Relaxed crystal structures

TaCoB (Pmmn), relaxed in r2SCAN+rVV10:
{"group": "Pmmn", "origin": 2, "cell": {"a": 3.21, "b": 17.043, "c": 5.908}, "sites": [["Ta", "2a", 0.25, 0.25, 0.1444], ["Ta", "4e", 0.25, 0.0708, 0.0318], ["Ta", "4e", 0.25, 0.1259, 0.527], ["Co", "2b", 0.25, 0.75, 0.5109], ["Co", "4e", 0.25, 0.5241, 0.6448], ["Co", "4e", 0.25, 0.6771, 0.1443], ["B", "2a", 0.25, 0.25, 0.7327], ["B", "4e", 0.25, 0.5481, 0.265], ["B", "4e", 0.25, 0.6485, 0.7656]]}

TaCr2 (P63/mmc), relaxed in r2SCAN+rVV10:
{"group": "P6_3/mmc", "cell": {"a": 4.857, "c": 7.977}, "sites": [["Ta", "4f", "1/3", "2/3", 0.06], ["Cr", "2a", 0, 0, 0], ["Cr", "6h", 0.8302, 0.6604, 0.25]]}

TaCr2 (P63/mmc), relaxed in LDA:
{"group": "P6_3/mmc", "cell": {"a": 4.796, "c": 7.906}, "sites": [["Ta", "4f", "1/3", "2/3", 0.0599], ["Cr", "2a", 0, 0, 0], ["Cr", "6h", 0.8302, 0.6604, 0.25]]}

TaFeGe (Pnma), relaxed in r2SCAN+rVV10:
{"group": "Pnma", "cell": {"a": 6.393, "b": 3.556, "c": 7.597}, "sites": [["Ta", "4c", 0.0374, 0.25, 0.1634], ["Fe", "4c", 0.1354, 0.25, 0.5618], ["Ge", "4c", 0.2636, 0.25, 0.8648]]}

TaRuSi (Ima2), relaxed in r2SCAN+rVV10:
{"group": "Ima2", "cell": {"a": 7.238, "b": 11.111, "c": 6.458}, "sites": [["Ta", "4b", 0.25, 0.0011, 0], ["Ta", "4b", 0.25, 0.2193, 0.3612], ["Ta", "4b", 0.25, 0.6962, 0.8757], ["Ru", "4a", 0, 0, 0.3328], ["Ru", "8c", 0.0332, 0.6242, 0.2046], ["Si", "4b", 0.25, 0.0288, 0.5841], ["Si", "8c", 0.0035, 0.6669, 0.5798]]}

Ta6Mo5Os (Immm), relaxed in r2SCAN+rVV10:
{"group": "Immm", "cell": {"a": 4.523, "b": 6.397, "c": 13.579}, "sites": [["Ta", "4g", 0, 0.2502, 0], ["Ta", "8l", 0, 0.2499, 0.3339], ["Mo", "2b", 0, 0.5, 0.5], ["Mo", "4i", 0, 0, 0.1668], ["Mo", "4j", 0.5, 0, 0.3346], ["Os", "2c", 0.5, 0.5, 0]]}
